Relaxed structures from a DFT study of interstitial O in amorphous In-Zn oxide (In:Zn = 1:5)

They can include metastable forms and reference structures, such as a clean host or a free molecule. Learned potentials proposed many of the starting structures, and made any amorphous part.

A periodic cell (In12O79Zn60), relaxed in r2SCAN:
151
Lattice="12.2896 0 0 0 12.2896 0 0 0 12.2896" pbc="T T T"
Zn 9.559 5.068 0.002
Zn 5.759 0.157 0.067
Zn 6.807 3.242 0.144
O 3.865 0.522 0.156
O 0.809 8.03 0.359
O 0.385 1.478 0.602
O 10.464 6.91 0.634
Zn 11.251 8.782 0.583
O 7.108 1.37 0.672
O 9.244 9.566 0.695
O 6.541 7.393 0.845
O 9.934 0.585 0.928
O 6.583 10.825 0.92
Zn 2.421 5.035 1
O 5.717 4.512 1.155
Zn 4.608 7.795 1.243
O 2.973 3.176 1.317
Zn 2.839 11.664 1.281
Zn 7.624 8.896 1.397
O 0.673 5.545 1.671
O 11.709 10.504 1.683
Zn 9.838 11.055 1.758
Zn 11.179 1.6 1.98
O 8.715 5.168 1.962
Zn 6.911 5.83 1.956
O 3.344 6.558 2.041
Zn 1.455 7.332 2.03
Zn 1.504 2.157 2.131
Zn 8.181 0.83 2.166
Zn 4.661 3.446 2.385
Zn 10.15 6.748 2.478
O 4.734 9.256 2.59
Zn 6.182 10.675 2.763
O 10.979 3.165 3.05
O 2.788 11.307 3.102
O 0.297 0.864 3.203
O 7.425 9.146 3.308
Zn 0.181 4.849 3.424
O 1.299 8.664 3.417
O 9.06 11.731 3.397
O 4.651 1.852 3.501
Zn 3.07 9.385 3.46
Zn 12.002 9.799 3.47
O 8.144 2.14 3.588
In 9.215 4.031 3.685
O 6.209 6.523 3.693
O 10.478 8.527 3.66
O 1.405 3.214 3.788
O 10.686 5.716 4.019
Zn 3.54 6.069 3.955
Zn 4.153 0.03 4.081
Zn 5.657 8.378 4.061
Zn 9.062 9.833 4.069
O 4.456 4.405 4.241
O 5.985 11.79 4.294
Zn 1.331 12.023 4.291
Zn 6.471 1.509 4.46
Zn 12.083 2.382 4.547
O 1.626 5.779 4.621
O 7.236 6.218 4.73
Zn 9.318 0.825 4.786
In 3.148 2.774 4.861
O 3.665 7.873 4.898
Zn 1.697 7.686 5.072
Zn 10.916 7.341 5.182
O 0.071 10.775 5.219
O 2.787 0.656 5.35
In 6.118 4.588 5.597
O 8.36 3.987 5.744
O 10.862 1.518 5.764
O 6.011 9.038 5.891
O 7.876 0.615 6.047
O 5.883 2.555 6.049
O 8.683 9.793 5.967
In 7.762 7.867 6.11
O 11.565 4.157 6.217
In 6.782 11.08 6.21
O 0.211 7.551 6.295
Zn 11.701 12.204 6.403
Zn 9.839 5.034 6.518
O 2.238 3.469 6.605
In 0.967 5.282 6.561
O 9.581 6.967 6.579
Zn 4.219 8.708 6.649
Zn 0.529 9.465 6.64
O 2.548 9.788 6.736
O 5.062 5.602 7.047
Zn 2.732 11.769 6.971
O 4.87 11.766 7.097
In 7.824 2.383 7.225
Zn 5.007 1.361 7.366
Zn 11.103 2.735 7.471
O 1.014 0.51 7.569
Zn 3.619 4.546 7.682
Zn 9.422 10.21 7.721
O 10.632 11.657 7.934
O 7.356 7.313 8.132
O 2.103 5.622 8.249
O 7.484 10.629 8.222
In 1.94 2.243 8.382
O 4.025 2.702 8.412
O 9.511 2.303 8.521
O 10.009 5.006 8.538
O 6.579 1.372 8.647
O 7.095 4.049 8.602
Zn 6.194 5.787 8.607
O 4.746 8.976 8.607
O 0.375 9.787 8.551
Zn 2.335 9.522 8.72
In 9.297 6.909 8.9
Zn 6.692 8.98 8.887
Zn 4.718 10.982 8.903
O 0.106 3.169 8.968
Zn 0.172 11.649 8.98
O 2.827 11.424 9.12
O 9.842 8.874 9.174
Zn 10.028 0.62 9.283
Zn 5.725 2.911 9.473
Zn 7.142 12.08 9.502
Zn 11.633 4.912 9.594
Zn 8.72 3.978 9.726
Zn 11.827 8.608 9.818
Zn 1.823 6.295 10.025
O 2.361 8.176 10.039
O 12.123 6.708 10.178
Zn 4.267 7.825 10.194
O 11.723 0.519 10.416
O 5.5 6.343 10.37
O 2.14 1.879 10.522
O 5.599 11.489 10.557
O 8.781 12.077 10.569
O 8.618 5.978 10.721
O 7.285 8.965 10.769
Zn 2.811 12.265 10.815
In 9.16 9.989 10.927
In 0.139 2.47 11.058
O 5.184 3.154 11.243
O 11.293 9.981 11.206
Zn 7.145 7.029 11.316
O 2.787 5.314 11.413
O 11.427 4.292 11.499
O 8.583 3.268 11.552
Zn 4.687 5.041 11.6
Zn 5.764 9.876 11.704
Zn 8.801 1.341 11.803
Zn 2.159 9.077 11.79
Zn 3.482 2.433 11.873
O 4.17 8.826 11.939
O 1.813 11.017 12.056
Zn 12.155 6.156 12.208
In 12.102 11.711 12.247

A periodic cell (In12O79Zn60), relaxed in HSE06:
151
Lattice="12.2896 0 0 0 12.2896 0 0 0 12.2896" pbc="T T T"
Zn 9.556 5.069 0.001
Zn 5.758 0.152 0.07
Zn 6.797 3.235 0.14
O 3.865 0.522 0.159
O 0.805 8.037 0.359
O 0.383 1.464 0.585
O 10.463 6.906 0.643
Zn 11.245 8.784 0.58
O 7.102 1.369 0.673
O 9.24 9.582 0.683
O 9.907 0.608 0.944
O 6.553 7.393 0.853
O 6.559 10.819 0.929
Zn 2.426 5.043 0.991
O 5.722 4.506 1.159
Zn 4.62 7.805 1.249
O 2.975 3.183 1.313
Zn 2.85 11.641 1.273
Zn 7.617 8.917 1.394
O 0.678 5.544 1.668
O 11.71 10.519 1.674
Zn 9.844 11.069 1.747
Zn 11.194 1.597 1.965
O 8.715 5.162 1.987
Zn 6.91 5.825 1.96
O 3.351 6.56 2.04
Zn 1.465 7.329 2.017
Zn 1.505 2.17 2.119
Zn 8.202 0.86 2.167
Zn 4.652 3.459 2.395
Zn 10.136 6.739 2.487
O 4.735 9.25 2.605
Zn 6.179 10.665 2.779
O 10.97 3.153 3.05
O 2.809 11.305 3.1
O 0.322 0.867 3.184
O 7.426 9.15 3.306
Zn 0.181 4.85 3.419
O 1.307 8.661 3.406
O 9.073 11.726 3.397
O 4.643 1.871 3.523
Zn 3.077 9.386 3.486
Zn 12.006 9.784 3.46
O 8.145 2.146 3.599
In 9.224 4.025 3.693
O 6.23 6.526 3.711
O 10.474 8.53 3.658
O 1.403 3.214 3.787
O 10.687 5.705 4.022
Zn 3.542 6.072 3.955
Zn 4.153 0.05 4.089
Zn 5.665 8.376 4.066
Zn 9.056 9.836 4.076
O 4.456 4.407 4.263
O 5.984 11.797 4.301
Zn 1.346 12.021 4.276
Zn 6.473 1.511 4.472
Zn 12.08 2.36 4.522
O 1.631 5.767 4.629
Zn 9.308 0.822 4.792
O 7.194 6.229 4.756
In 3.133 2.781 4.858
O 3.663 7.874 4.906
Zn 1.693 7.671 5.053
Zn 10.907 7.336 5.181
O 0.088 10.78 5.21
O 2.783 0.667 5.354
In 6.112 4.583 5.615
O 8.358 3.989 5.741
O 10.874 1.506 5.756
O 6.018 9.043 5.894
O 8.671 9.787 5.972
O 7.871 0.614 6.057
O 5.902 2.563 6.059
In 7.76 7.872 6.12
O 11.557 4.175 6.238
In 6.779 11.084 6.211
O 0.213 7.556 6.276
Zn 11.713 12.199 6.403
Zn 9.827 5.042 6.527
O 2.232 3.457 6.601
In 0.965 5.271 6.551
O 9.569 6.975 6.579
Zn 4.224 8.719 6.65
Zn 0.539 9.461 6.636
O 2.552 9.789 6.741
Zn 2.735 11.767 6.971
O 5.063 5.579 7.064
O 4.873 11.77 7.096
In 7.825 2.384 7.227
Zn 5.021 1.364 7.363
Zn 11.108 2.734 7.462
O 1.023 0.512 7.577
Zn 3.604 4.538 7.677
Zn 9.415 10.21 7.723
O 10.637 11.65 7.928
O 7.36 7.316 8.131
O 2.082 5.605 8.235
O 7.479 10.633 8.213
In 1.932 2.243 8.382
O 4.008 2.688 8.405
O 9.511 2.299 8.505
O 9.999 5.021 8.549
O 0.372 9.779 8.548
O 6.586 1.375 8.645
O 7.092 4.044 8.602
Zn 6.203 5.789 8.611
O 4.757 8.981 8.612
Zn 2.328 9.53 8.722
In 9.286 6.911 8.906
Zn 6.701 8.985 8.887
Zn 4.713 10.981 8.899
O 0.107 3.154 8.972
Zn 0.17 11.645 8.971
O 2.829 11.423 9.128
O 9.83 8.867 9.182
Zn 10.034 0.616 9.272
Zn 5.713 2.905 9.46
Zn 7.143 12.079 9.498
Zn 11.618 4.9 9.605
Zn 8.711 3.982 9.725
Zn 11.819 8.602 9.813
Zn 1.821 6.297 10.008
O 2.369 8.173 10.029
O 12.127 6.699 10.181
Zn 4.273 7.834 10.195
O 11.725 0.509 10.422
O 5.505 6.349 10.369
O 2.135 1.882 10.519
O 5.603 11.494 10.551
O 8.787 12.076 10.56
O 8.617 5.989 10.722
O 7.293 8.976 10.769
Zn 2.806 12.272 10.818
In 9.165 9.995 10.927
In 0.139 2.456 11.049
O 5.18 3.159 11.233
O 11.288 9.981 11.203
Zn 7.142 7.042 11.317
O 2.791 5.327 11.408
O 8.576 3.272 11.549
O 11.434 4.268 11.499
Zn 4.688 5.041 11.583
Zn 5.765 9.883 11.695
Zn 8.787 1.34 11.804
Zn 2.162 9.062 11.781
Zn 3.483 2.43 11.873
O 4.174 8.826 11.941
O 1.818 11.008 12.052
Zn 12.148 6.157 12.212
In 12.121 11.694 12.235

A periodic cell (In12O79Zn60, charge -1, net moment 1 μB), relaxed in r2SCAN:
151
Lattice="12.2896 0 0 0 12.2896 0 0 0 12.2896" pbc="T T T"
Zn 5.759 0.151 0.065
Zn 9.52 5.092 0.051
O 3.864 0.512 0.156
Zn 6.801 3.245 0.167
O 0.787 8.038 0.329
O 0.351 1.479 0.598
Zn 11.235 8.785 0.585
O 7.104 1.364 0.668
O 10.453 6.913 0.661
O 9.238 9.574 0.695
O 9.924 0.568 0.925
O 6.543 7.359 0.851
O 6.577 10.816 0.925
Zn 2.4 5.025 0.977
O 5.691 4.491 1.162
Zn 4.623 7.8 1.242
O 2.932 3.156 1.305
Zn 2.846 11.643 1.279
Zn 7.624 8.866 1.37
O 0.66 5.545 1.654
O 11.695 10.501 1.69
Zn 9.825 11.055 1.781
Zn 11.136 1.613 1.984
O 8.664 5.217 2.007
O 3.299 6.581 1.964
Zn 1.427 7.343 2.004
Zn 1.456 2.152 2.124
Zn 6.819 5.831 2.086
Zn 8.149 0.82 2.18
Zn 4.618 3.411 2.373
Zn 10.107 6.767 2.511
O 4.762 9.217 2.621
Zn 6.182 10.621 2.773
O 10.933 3.177 3.039
O 2.788 11.283 3.097
O 0.26 0.852 3.197
O 7.447 9.082 3.288
Zn 0.175 4.869 3.42
O 1.303 8.673 3.388
O 9.04 11.734 3.415
O 4.651 1.818 3.5
Zn 3.102 9.369 3.495
Zn 12.004 9.796 3.474
O 8.117 2.155 3.568
In 9.192 4.074 3.731
O 5.803 6.36 3.669
O 10.478 8.534 3.678
O 1.342 3.206 3.776
Zn 3.57 6.113 3.863
O 10.72 5.741 4.032
Zn 4.163 0.002 4.075
Zn 5.74 8.252 4.052
Zn 9.05 9.83 4.075
O 4.266 4.336 4.183
O 5.992 11.767 4.284
Zn 1.315 12.011 4.262
Zn 6.454 1.551 4.481
Zn 12.021 2.403 4.547
O 1.639 5.779 4.588
Zn 9.273 0.88 4.801
In 3.072 2.728 4.84
O 3.629 7.896 4.905
O 7.586 6.063 4.969
Zn 1.688 7.676 5.038
Zn 10.945 7.357 5.202
O 0.084 10.762 5.226
O 2.768 0.631 5.324
In 5.96 4.8 5.393
O 10.856 1.493 5.774
O 8.675 3.821 5.787
O 6.04 9.004 5.884
O 7.802 0.653 6.034
O 5.93 2.743 6.012
O 8.685 9.774 5.971
In 7.814 7.809 6.124
O 11.628 4.152 6.227
In 6.784 11.066 6.191
O 0.254 7.557 6.304
Zn 11.713 12.197 6.402
Zn 9.911 5.087 6.534
In 1.017 5.285 6.541
O 2.25 3.453 6.607
Zn 4.242 8.703 6.631
Zn 0.576 9.464 6.649
O 9.701 7.025 6.685
O 2.581 9.81 6.752
O 5.024 5.663 7.029
Zn 2.75 11.785 6.974
O 4.878 11.828 7.077
In 7.83 2.474 7.203
Zn 5.062 1.44 7.284
Zn 11.068 2.758 7.462
O 1.03 0.504 7.574
Zn 3.644 4.533 7.673
Zn 9.426 10.196 7.718
O 10.639 11.645 7.935
O 7.385 7.313 8.159
O 7.485 10.641 8.213
O 2.111 5.59 8.261
In 1.942 2.249 8.383
O 4.037 2.7 8.404
O 9.505 2.304 8.545
O 6.59 1.405 8.606
O 7.104 4.072 8.648
O 10.024 4.998 8.569
Zn 6.201 5.79 8.564
O 4.759 9.004 8.604
O 0.401 9.787 8.563
Zn 2.369 9.529 8.727
In 9.329 6.911 8.932
Zn 6.707 8.984 8.879
Zn 4.746 11.022 8.879
O 0.103 3.156 8.973
Zn 0.178 11.649 8.98
O 2.852 11.428 9.13
O 9.842 8.892 9.196
Zn 10.034 0.622 9.272
Zn 5.732 2.912 9.476
Zn 7.155 12.118 9.465
Zn 11.655 4.907 9.597
Zn 8.736 3.98 9.753
Zn 11.831 8.623 9.827
Zn 1.827 6.291 10.023
O 2.378 8.167 10.035
O 12.121 6.716 10.175
Zn 4.287 7.834 10.187
O 11.725 0.512 10.415
O 5.497 6.337 10.356
O 2.136 1.873 10.523
O 5.627 11.51 10.543
O 8.777 12.091 10.563
O 8.631 5.988 10.748
O 7.284 8.962 10.772
Zn 2.804 12.263 10.819
In 9.152 10.007 10.93
In 0.131 2.469 11.053
O 5.183 3.141 11.245
O 11.287 9.992 11.213
Zn 7.134 7.014 11.319
O 2.787 5.281 11.393
O 11.427 4.293 11.502
O 8.584 3.28 11.588
Zn 4.694 5.037 11.599
Zn 5.769 9.889 11.688
Zn 8.796 1.345 11.81
Zn 2.161 9.073 11.784
Zn 3.479 2.429 11.868
O 4.174 8.843 11.935
O 1.802 11.015 12.057
Zn 12.128 6.152 12.203
In 12.087 11.715 12.257

A periodic cell (In12O79Zn60, charge -1, net moment 1 μB), relaxed in HSE06:
151
Lattice="12.2896 0 0 0 12.2896 0 0 0 12.2896" pbc="T T T"
Zn 9.515 5.087 0.048
Zn 5.758 0.146 0.072
O 3.863 0.512 0.16
Zn 6.79 3.234 0.157
O 0.782 8.042 0.328
O 0.353 1.462 0.578
Zn 11.228 8.785 0.581
O 7.099 1.361 0.666
O 10.449 6.908 0.673
O 9.233 9.59 0.684
O 9.896 0.589 0.941
O 6.557 7.359 0.857
O 6.546 10.809 0.943
Zn 2.4 5.034 0.965
O 5.692 4.484 1.159
O 2.934 3.165 1.296
Zn 4.637 7.802 1.25
Zn 2.858 11.621 1.271
Zn 7.617 8.888 1.369
O 0.661 5.544 1.651
O 11.699 10.512 1.679
Zn 9.835 11.066 1.77
Zn 11.159 1.603 1.963
O 8.672 5.194 2.03
O 3.304 6.58 1.964
Zn 1.436 7.34 1.99
Zn 1.463 2.163 2.107
Zn 6.83 5.818 2.073
Zn 8.171 0.841 2.177
Zn 4.605 3.43 2.383
Zn 10.095 6.75 2.52
O 4.771 9.192 2.646
Zn 6.179 10.6 2.8
O 10.939 3.162 3.031
O 2.821 11.276 3.094
O 0.292 0.846 3.17
O 7.453 9.077 3.289
Zn 0.173 4.863 3.414
O 1.315 8.671 3.378
O 9.056 11.722 3.415
O 4.647 1.839 3.518
Zn 3.115 9.361 3.519
Zn 12.01 9.78 3.465
O 8.123 2.152 3.574
In 9.215 4.05 3.735
O 5.845 6.331 3.684
O 10.479 8.536 3.679
O 1.345 3.199 3.772
Zn 3.551 6.111 3.863
O 10.713 5.728 4.037
Zn 4.167 0.025 4.077
Zn 5.759 8.225 4.061
Zn 9.046 9.827 4.084
O 4.253 4.343 4.202
Zn 1.339 12.004 4.245
O 5.993 11.775 4.291
Zn 6.459 1.562 4.488
Zn 12.029 2.364 4.513
O 1.622 5.768 4.597
Zn 9.263 0.867 4.806
In 3.06 2.735 4.839
O 3.625 7.882 4.918
O 7.534 6.099 5.024
Zn 1.68 7.663 5.02
Zn 10.932 7.35 5.204
O 0.104 10.768 5.214
O 2.768 0.644 5.324
In 5.933 4.808 5.412
O 10.869 1.481 5.758
O 8.682 3.822 5.777
O 6.042 9.016 5.886
O 7.795 0.658 6.043
O 5.945 2.762 6.013
O 8.675 9.781 5.979
In 7.808 7.835 6.157
In 6.775 11.078 6.194
O 11.617 4.176 6.251
O 0.251 7.568 6.286
Zn 11.726 12.192 6.399
Zn 9.896 5.096 6.544
In 1.009 5.275 6.534
O 2.24 3.443 6.604
Zn 4.246 8.709 6.632
Zn 0.584 9.464 6.645
O 9.685 7.036 6.691
O 2.586 9.81 6.755
Zn 2.756 11.783 6.971
O 5.013 5.65 7.051
O 4.88 11.839 7.081
In 7.834 2.486 7.196
Zn 5.078 1.452 7.282
Zn 11.07 2.755 7.446
O 1.042 0.505 7.577
Zn 3.621 4.529 7.676
Zn 9.418 10.205 7.725
O 10.646 11.643 7.927
O 7.388 7.326 8.175
O 7.476 10.651 8.205
O 2.081 5.576 8.251
In 1.934 2.249 8.38
O 4.02 2.692 8.395
O 9.506 2.302 8.525
O 6.601 1.417 8.6
O 7.101 4.075 8.643
O 10.013 5.015 8.58
Zn 6.207 5.798 8.568
O 4.767 9.011 8.612
O 0.398 9.782 8.56
Zn 2.363 9.537 8.729
In 9.321 6.915 8.941
Zn 6.712 8.999 8.89
Zn 4.737 11.024 8.878
O 0.104 3.139 8.975
Zn 0.18 11.647 8.97
O 2.85 11.426 9.139
O 9.83 8.89 9.206
Zn 10.041 0.622 9.261
Zn 5.722 2.914 9.458
Zn 7.152 12.125 9.462
Zn 11.641 4.894 9.604
Zn 8.726 3.985 9.748
Zn 11.823 8.618 9.822
Zn 1.823 6.296 10.009
O 2.385 8.166 10.027
O 12.12 6.708 10.178
Zn 4.291 7.845 10.19
O 11.728 0.501 10.419
O 5.5 6.344 10.357
O 2.134 1.876 10.516
O 5.629 11.516 10.54
O 8.782 12.091 10.551
O 8.632 6.001 10.751
O 7.29 8.979 10.78
Zn 2.802 12.269 10.824
In 9.154 10.016 10.931
In 0.135 2.453 11.041
O 5.179 3.146 11.23
O 11.28 9.992 11.211
Zn 7.132 7.029 11.317
O 2.79 5.293 11.386
O 11.44 4.267 11.499
O 8.577 3.283 11.58
Zn 4.693 5.037 11.586
Zn 5.766 9.898 11.685
Zn 8.783 1.344 11.809
Zn 2.164 9.058 11.778
Zn 3.481 2.428 11.864
O 4.177 8.84 11.942
O 1.808 11.006 12.055
Zn 12.117 6.151 12.207
In 12.108 11.696 12.243

A periodic cell (In12O79Zn60, charge -1, net moment 1 μB), relaxed in r2SCAN:
151
Lattice="12.2896 0 0 0 12.2896 0 0 0 12.2896" pbc="T T T"
Zn 5.714 0.161 0.132
Zn 6.773 3.184 0.077
O 3.826 0.546 0.193
O 0.865 8.07 0.357
O 0.359 1.555 0.609
O 10.508 7.128 0.606
Zn 11.326 8.885 0.632
O 7.114 1.344 0.695
O 9.196 9.667 0.733
O 9.988 0.572 0.934
O 5.685 4.511 1.034
Zn 2.352 5.056 0.986
O 6.604 7.313 0.951
O 6.487 10.84 1.022
O 2.955 3.221 1.333
Zn 4.651 7.726 1.29
Zn 2.803 11.671 1.311
Zn 7.665 8.859 1.456
O 8.934 5.097 1.692
O 0.602 5.585 1.669
O 11.752 10.555 1.715
Zn 7.06 5.66 1.843
Zn 9.876 11.07 1.833
Zn 11.156 1.665 2.004
O 3.3 6.548 2.033
Zn 1.427 7.36 2.044
Zn 1.495 2.2 2.141
Zn 8.122 0.741 2.204
Zn 4.668 3.564 2.406
Zn 10.192 6.662 2.368
O 4.81 9.075 2.737
Zn 6.162 10.575 2.875
O 10.922 3.2 3.103
O 2.842 11.277 3.125
O 0.312 0.884 3.194
Zn 0.07 4.86 3.418
O 1.331 8.7 3.428
O 7.444 9.095 3.354
O 9.059 11.715 3.445
O 4.638 1.917 3.482
O 7.051 4.772 3.541
Zn 3.131 9.358 3.533
Zn 12.033 9.836 3.509
O 8.176 2.064 3.604
In 9.081 4.052 3.646
O 10.524 8.604 3.696
O 1.359 3.256 3.793
O 10.568 5.766 4.005
Zn 3.364 6.094 3.959
Zn 4.175 0.088 4.065
Zn 9.065 9.819 4.12
O 4.306 4.477 4.217
Zn 5.735 8.166 4.165
O 5.997 11.839 4.301
Zn 1.357 12.047 4.285
Zn 6.455 1.591 4.442
Zn 12.059 2.411 4.565
O 1.476 5.84 4.604
Zn 9.301 0.84 4.824
In 3.118 2.81 4.849
O 6.715 6.672 4.867
O 3.62 7.838 4.97
Zn 1.641 7.741 5.112
Zn 10.871 7.379 5.177
O 0.112 10.813 5.248
O 2.795 0.689 5.341
In 6.101 4.708 5.458
O 10.869 1.523 5.784
O 8.37 4.021 5.821
O 5.975 9.155 5.944
O 5.85 2.638 6.012
O 8.67 9.825 6.015
O 7.869 0.646 6.097
O 11.543 4.187 6.202
In 7.736 7.911 6.193
In 6.768 11.134 6.244
O 0.163 7.597 6.329
Zn 11.715 12.224 6.425
Zn 9.821 5.082 6.507
O 2.197 3.498 6.595
In 0.932 5.311 6.566
O 9.58 7.016 6.626
Zn 4.22 8.757 6.674
Zn 0.515 9.499 6.686
O 2.541 9.811 6.763
Zn 2.742 11.792 6.977
O 5.058 5.567 7.063
O 4.839 11.808 7.127
In 7.781 2.46 7.207
Zn 5 1.415 7.305
Zn 11.062 2.778 7.458
O 1.033 0.514 7.582
Zn 3.596 4.561 7.658
Zn 9.407 10.235 7.763
O 10.648 11.662 7.955
O 7.346 7.341 8.209
O 2.068 5.632 8.256
O 7.474 10.655 8.271
In 1.924 2.265 8.375
O 3.992 2.711 8.389
O 9.491 2.313 8.509
O 10.027 5.022 8.541
O 6.554 1.389 8.619
O 7.076 4.063 8.645
Zn 6.18 5.795 8.604
O 0.393 9.808 8.597
O 4.742 9.019 8.658
Zn 2.356 9.541 8.751
In 9.3 6.918 8.926
Zn 6.686 9.014 8.95
Zn 4.723 11.034 8.94
O 0.093 3.19 8.954
Zn 0.18 11.673 9.008
O 9.836 8.892 9.217
O 2.825 11.441 9.161
Zn 10.011 0.64 9.275
Zn 5.689 2.917 9.445
Zn 7.131 12.132 9.523
Zn 11.669 4.956 9.561
Zn 8.732 3.95 9.681
Zn 11.813 8.652 9.86
Zn 1.834 6.329 10.033
O 2.401 8.195 10.071
O 12.131 6.748 10.179
Zn 4.303 7.842 10.234
O 11.71 0.56 10.417
O 5.511 6.345 10.403
O 2.122 1.903 10.525
O 5.614 11.502 10.605
O 8.783 12.074 10.568
O 8.637 5.964 10.731
Zn 2.787 0.007 10.842
O 7.281 8.945 10.839
In 0.13 2.503 11.042
In 9.155 9.996 10.968
O 5.141 3.105 11.213
O 11.29 10.04 11.235
O 2.76 5.293 11.401
Zn 7.164 7 11.364
O 8.551 3.183 11.477
O 11.428 4.329 11.468
Zn 4.665 5.019 11.586
Zn 8.808 1.294 11.836
Zn 2.212 9.117 11.816
Zn 5.785 9.891 11.763
Zn 3.445 2.455 11.901
O 4.207 8.809 12.012
O 1.784 11.052 12.078
Zn 9.598 4.905 12.172
Zn 12.114 6.243 12.194
In 12.067 11.786 12.272

A periodic cell (In12O79Zn60, charge -1, net moment 1 μB), relaxed in HSE06:
151
Lattice="12.2896 0 0 0 12.2896 0 0 0 12.2896" pbc="T T T"
Zn 5.716 0.144 0.138
Zn 6.759 3.169 0.072
O 3.83 0.546 0.195
O 0.861 8.079 0.358
O 0.352 1.532 0.594
O 10.502 7.141 0.619
Zn 11.321 8.895 0.631
O 7.102 1.339 0.695
O 9.186 9.699 0.718
O 6.612 7.324 0.945
O 9.934 0.619 0.969
O 5.696 4.498 1.05
Zn 2.352 5.066 0.974
O 6.449 10.813 1.025
O 2.949 3.226 1.321
Zn 4.659 7.739 1.295
Zn 2.824 11.649 1.304
Zn 7.649 8.895 1.444
O 8.931 5.069 1.703
O 0.603 5.586 1.663
O 11.748 10.577 1.707
Zn 7.073 5.663 1.817
Zn 9.876 11.095 1.82
Zn 11.173 1.666 1.997
O 3.307 6.545 2.033
Zn 1.439 7.36 2.03
Zn 1.495 2.207 2.131
Zn 8.17 0.811 2.203
Zn 4.645 3.565 2.408
Zn 10.18 6.653 2.368
O 4.814 9.058 2.755
Zn 6.155 10.565 2.888
O 10.92 3.197 3.107
O 2.864 11.271 3.123
O 0.332 0.888 3.182
O 7.453 9.099 3.349
Zn 0.074 4.858 3.411
O 1.34 8.699 3.415
O 9.073 11.727 3.447
O 4.628 1.927 3.502
Zn 12.039 9.827 3.502
O 8.163 2.104 3.618
O 7.067 4.859 3.585
Zn 3.143 9.353 3.56
In 9.097 4.065 3.665
O 10.523 8.62 3.706
O 1.363 3.252 3.791
O 10.565 5.764 4.004
Zn 3.37 6.092 3.958
Zn 4.172 0.101 4.074
Zn 9.06 9.835 4.125
O 4.313 4.474 4.232
Zn 5.769 8.163 4.173
O 5.991 11.838 4.309
Zn 1.373 12.046 4.271
Zn 6.454 1.583 4.462
Zn 12.059 2.393 4.545
O 1.482 5.823 4.609
Zn 9.289 0.847 4.832
In 3.108 2.814 4.847
O 6.74 6.649 4.888
O 3.612 7.832 4.979
Zn 1.635 7.724 5.087
Zn 10.862 7.383 5.178
O 0.133 10.819 5.242
O 2.792 0.698 5.346
In 6.086 4.708 5.49
O 10.879 1.513 5.778
O 8.377 4.015 5.828
O 5.861 2.65 6.022
O 5.987 9.152 5.951
O 8.662 9.816 6.02
O 7.849 0.649 6.096
O 11.539 4.203 6.222
In 7.742 7.907 6.199
In 6.762 11.13 6.245
O 0.168 7.6 6.31
Zn 11.726 12.22 6.424
Zn 9.813 5.089 6.526
O 2.194 3.485 6.591
In 0.934 5.299 6.554
O 9.577 7.022 6.633
Zn 4.227 8.755 6.672
Zn 0.53 9.493 6.681
O 2.549 9.81 6.769
Zn 2.745 11.788 6.977
O 5.048 5.558 7.083
O 4.844 11.815 7.128
In 7.781 2.461 7.208
Zn 5.013 1.419 7.309
Zn 11.066 2.774 7.45
O 1.04 0.516 7.591
Zn 3.58 4.553 7.661
Zn 9.403 10.231 7.763
O 10.652 11.655 7.947
O 2.04 5.607 8.248
O 7.356 7.342 8.207
O 7.471 10.661 8.26
In 1.915 2.266 8.376
O 3.974 2.697 8.388
O 9.49 2.307 8.494
O 6.562 1.395 8.62
O 7.068 4.06 8.639
O 10.018 5.034 8.556
Zn 6.188 5.8 8.608
O 0.388 9.8 8.593
O 4.753 9.019 8.663
Zn 2.349 9.546 8.751
In 9.291 6.918 8.937
Zn 6.696 9.017 8.941
Zn 4.715 11.026 8.933
O 0.091 3.173 8.961
Zn 0.178 11.667 8.999
O 9.828 8.884 9.226
O 2.825 11.437 9.169
Zn 10.016 0.633 9.262
Zn 5.677 2.914 9.435
Zn 7.127 12.129 9.516
Zn 11.651 4.94 9.579
Zn 8.72 3.948 9.671
Zn 11.808 8.644 9.856
Zn 1.831 6.327 10.019
O 2.405 8.188 10.057
O 12.131 6.734 10.188
Zn 4.305 7.845 10.232
O 11.709 0.545 10.426
O 5.517 6.35 10.404
O 2.112 1.903 10.523
O 5.612 11.506 10.596
O 8.786 12.072 10.555
O 8.638 5.97 10.736
Zn 2.79 0.011 10.845
O 7.291 8.959 10.831
In 0.125 2.482 11.036
In 9.16 10.004 10.966
O 5.134 3.118 11.204
O 11.287 10.042 11.232
O 2.771 5.309 11.398
Zn 7.167 7.016 11.358
O 8.537 3.178 11.464
O 11.424 4.295 11.474
Zn 4.673 5.024 11.583
Zn 5.779 9.89 11.741
Zn 8.785 1.287 11.827
Zn 2.215 9.098 11.805
Zn 3.446 2.451 11.894
O 4.206 8.804 12.009
O 1.798 11.041 12.076
Zn 9.585 4.873 12.173
Zn 12.095 6.255 12.201
In 12.098 11.764 12.259
